Relaxed structures from a DFT study of the aqueous cleavage of the Mo-O bond of MoO2(OH)-OMoO2OH (a cluster model of MoO3) by acid hydrolysis with H3O⁺; 3 further explicit waters, hydrolysis

They can include metastable forms and fragments. Learned potentials proposed many of the starting structures.

The reactants' complex (11 H, 2 Mo and 11 O atoms, charge +1, singlet), relaxed in B3LYP-D4 in a continuum of water:
24
pbc="F F F"
O -2.246 0.042 0.01
Mo -1.884 0.034 1.685
O -3.31 -0.311 2.544
O -1.284 1.695 2.223
O -0.618 -1.28 2.048
Mo 1.058 -1.954 1.431
O 2.077 -0.626 0.947
O 0.8 -3.027 0.068
O 1.833 -2.823 2.689
O 0.34 -2.373 -2.299
O -0.476 0.041 -2.047
O 0.359 3.088 0.655
O 1.47 1.19 -0.761
H -0.685 2.247 1.632
H -0.025 -1.412 -2.257
H 0.535 -2.675 -1.312
H -0.359 -2.946 -2.663
H -1.205 0.063 -1.377
H -0.814 0.477 -2.847
H 1.067 1.952 -0.229
H 1.003 3.601 1.173
H -0.107 3.74 0.103
H 0.725 0.788 -1.323
H 1.747 0.467 -0.093

The products' complex (11 H, 2 Mo and 11 O atoms, charge +1, singlet), relaxed in B3LYP-D4 in a continuum of water:
24
pbc="F F F"
O -0.486 -0.596 -2.957
Mo -0.068 1.043 -2.521
O 0.229 1.95 -3.944
O -1.522 1.785 -1.502
O 1.376 1.03 -1.538
Mo -0.17 -2.75 0.203
O -1.456 -1.722 0.687
O -0.528 -4.344 0.65
O 0.025 -2.705 -1.616
O 0.198 1.689 2.284
O 1.983 0.408 0.843
O -1.846 0.874 0.875
O 1.409 -2.141 1.057
H -1.858 2.678 -1.694
H -0.184 -1.858 -2.16
H 0.323 2.654 2.296
H 1.806 -0.576 0.964
H 0.155 1.418 3.217
H 1.747 0.644 -0.133
H 1.335 0.909 1.436
H -1.083 1.225 1.443
H -1.722 -0.12 0.797
H 2.085 -2.767 1.378
H -1.746 1.269 -0.064
